Relaxed structures from a DFT study of gaseous Si(vinyl)F2; name: difluoro(vinyl)silicon

They can include metastable forms and fragments. An ion may have rearranged or come apart. Learned potentials proposed many of the starting structures.

The neutral form of Si(vinyl)F2 (2 C, 2 F, 3 H and 1 Si atoms, doublet), relaxed in ωB97X-D3(BJ):
8
pbc="F F F"
Si -0.406 0.618 -1.328
C 0.576 -0.774 0.875
C -0.519 -0.364 0.238
H 1.571 -0.524 0.517
H 0.523 -1.367 1.784
H -1.5 -0.642 0.615
F -1.345 1.912 -1.221
F 1.1 1.143 -1.481

The cation of Si(vinyl)F2 (2 C, 2 F, 3 H and 1 Si atoms, charge +1, singlet), relaxed in ωB97X-D3(BJ):
8
pbc="F F F"
Si -0.316 0.927 -0.93
C 0.603 -0.874 0.829
C -0.503 -0.269 0.366
H 1.598 -0.661 0.446
H 0.538 -1.614 1.622
H -1.495 -0.483 0.754
F -1.488 1.705 -1.557
F 1.064 1.269 -1.529

The anion of Si(vinyl)F2 (2 C, 2 F, 3 H and 1 Si atoms, charge -1, singlet), relaxed in ωB97X-D3(BJ):
8
pbc="F F F"
Si 0.676 -0.129 1.429
C -0.155 -0.667 -1.28
C -0.225 0.186 -0.259
H -0.653 -0.508 -2.238
H 0.424 -1.588 -1.19
H -0.818 1.096 -0.4
F -0.653 0.218 2.41
F 1.404 1.391 1.528
